Relaxed structures: P6/mmm LaZn5(0001) on R-3 CaSnO3(0001)

1 cell of LaZn5(0001) on 1 of CaSnO3(0001), with [2-1-10] along [1-210]; the film is strained by +1.7% and +1.7% in the plane and −1.6% along its normal. The learned potential PET-MAD placed the film on the substrate, for up to three pairs of terminations. DFT then relaxed up to 6 Å on each side of the interface, with the rest of the substrate held and the rest of the film rigid, and the same atoms of each slab alone.

The interface (8 Ca, 3 La, 24 O, 8 Sn and 15 Zn atoms), relaxed in r2SCAN+rVV10:
58
Lattice="5.5036 0 0 -2.7518 4.7662 0 0 0 44.8" pbc="T T F"
Ca -2.751 4.766 7.048
O 3.435 0.041 7.715
O 1.07 1.768 7.718
O 3.75 2.955 7.718
Sn 0.001 3.176 8.739
Sn 2.752 1.588 8.954
O -0.977 1.83 10.024
O 1.655 3.001 10.025
O -0.673 4.697 10.027
Ca -2.75 4.765 10.975
Ca 0 3.178 11.852
O 3.876 0.171 12.79
O 0.962 1.324 12.79
O 3.418 3.271 12.79
Sn 2.752 1.589 13.763
Sn 0 0 14.143
O 1.79 0.264 15.117
O 4.38 1.418 15.117
O 2.086 3.084 15.117
Ca 0 3.178 16.054
Ca 2.752 1.589 16.937
O 0.666 1.683 17.874
O -1.628 3.348 17.874
O 0.962 4.502 17.874
Sn 0 0 18.848
Sn 0 3.178 19.228
O -0.666 1.495 20.201
O 1.79 3.442 20.201
O -1.124 4.596 20.201
Ca 2.752 1.589 21.125
Ca 0 0 21.999
O 3.447 0.07 22.987
O 1.088 1.747 22.986
O 3.721 2.951 22.986
Sn 0 3.178 24.043
Sn 2.752 1.59 24.258
O -1.046 1.899 25.329
O 1.631 2.913 25.331
O -0.585 4.723 25.329
Ca 0 0.001 25.949
Zn 2.677 0 27.578
Zn -1.336 2.321 27.579
Zn 1.412 2.45 27.579
La 0.001 0.004 29.608
Zn 2.754 1.591 29.594
Zn 0 3.182 29.588
Zn 2.749 0 31.628
Zn -1.372 2.382 31.628
Zn 1.374 2.385 31.626
La -0.001 0.002 33.664
Zn 2.748 1.587 33.682
Zn 0.001 3.177 33.681
Zn 2.745 0 35.733
Zn -1.375 2.382 35.729
Zn 1.372 2.379 35.733
La 5.502 0.001 37.726
Zn 2.755 1.593 37.79
Zn -0.002 3.176 37.794

The strained slab of P6/mmm LaZn5(0001) alone (3 La and 15 Zn atoms), relaxed in r2SCAN+rVV10:
18
Lattice="5.5036 0 0 -2.7518 4.7662 0 0 0 24" pbc="T T F"
Zn 2.755 0.004 6.816
Zn -1.374 2.386 6.816
Zn 1.379 2.388 6.792
La 0.002 0.003 8.739
Zn 2.776 1.58 8.925
Zn -0.02 3.194 8.924
Zn 1.378 2.387 10.936
Zn 2.754 0.003 10.962
Zn -1.374 2.387 10.963
La 0.003 0.005 13
Zn 2.752 1.591 13.018
Zn 0.004 3.18 13.017
Zn 2.749 0.003 15.069
Zn -1.372 2.386 15.065
Zn 1.375 2.382 15.069
La 0.002 0.004 17.062
Zn 2.758 1.596 17.126
Zn 0.002 3.18 17.13

The interface (8 Ca, 3 La, 24 O, 8 Sn and 15 Zn atoms), relaxed in r2SCAN+rVV10:
58
Lattice="5.5036 0 0 -2.7518 4.7662 0 0 0 44.8" pbc="T T F"
Ca -2.751 4.766 6.691
O 3.435 0.041 7.358
O 1.07 1.768 7.36
O 3.75 2.955 7.361
Sn 0.001 3.176 8.382
Sn 2.752 1.588 8.597
O -0.977 1.83 9.666
O 1.655 3.001 9.668
O -0.673 4.697 9.669
Ca -2.75 4.765 10.617
Ca 0 3.178 11.495
O 3.876 0.171 12.432
O 0.962 1.324 12.432
O 3.418 3.271 12.432
Sn 2.752 1.589 13.406
Sn 0 0 13.786
O 1.79 0.264 14.759
O 4.38 1.418 14.759
O 2.086 3.084 14.759
Ca 0 3.178 15.696
Ca 2.752 1.589 16.58
O 0.666 1.683 17.517
O -1.628 3.348 17.517
O 0.962 4.502 17.517
Sn 0 0 18.49
Sn 0 3.178 18.871
O -0.666 1.495 19.844
O 1.79 3.442 19.844
O -1.124 4.596 19.844
Ca 2.752 1.589 20.793
Ca -2.752 4.766 21.581
O 3.521 0.108 22.687
O 1.086 1.662 22.687
O 3.648 2.994 22.688
Sn 0 3.176 23.616
Sn 2.751 1.587 24.008
O -1.02 1.974 25.005
O 1.55 2.893 25.006
O -0.532 4.66 25.003
Ca 2.751 4.764 25.171
La -0.003 3.173 27.26
Zn 2.755 1.582 27.969
Zn 2.752 4.765 28.013
Zn 1.363 0.781 29.966
Zn 4.132 0.783 29.958
Zn 2.742 3.187 29.963
Zn 2.738 1.591 31.978
La -0.013 3.177 31.972
Zn 2.741 4.765 32.023
Zn 1.368 0.79 34.055
Zn 4.119 0.793 34.055
Zn 2.743 3.174 34.057
Zn 2.743 1.585 36.061
Zn 2.74 4.765 36.059
La -0.007 3.176 36.151
Zn 1.361 0.787 38.166
Zn 4.119 0.798 38.169
Zn 2.744 3.172 38.166

The strained slab of P6/mmm LaZn5(0001) alone (3 La and 15 Zn atoms), relaxed in r2SCAN+rVV10:
18
Lattice="5.5036 0 0 -2.7518 4.7662 0 0 0 24" pbc="T T F"
Zn 2.723 1.594 6.782
Zn -2.741 4.749 6.783
La -0.009 3.171 6.859
Zn 1.367 0.788 8.89
Zn 4.119 0.788 8.868
Zn 2.743 3.171 8.889
Zn 2.745 1.582 10.949
Zn 2.742 4.761 10.95
La -0.009 3.171 10.954
Zn 1.369 0.786 13.017
Zn 4.119 0.79 13.017
Zn 2.743 3.171 13.018
Zn 2.743 1.581 15.023
Zn 2.741 4.761 15.021
La -0.007 3.173 15.113
Zn 1.362 0.784 17.128
Zn 4.12 0.795 17.13
Zn 2.745 3.168 17.128
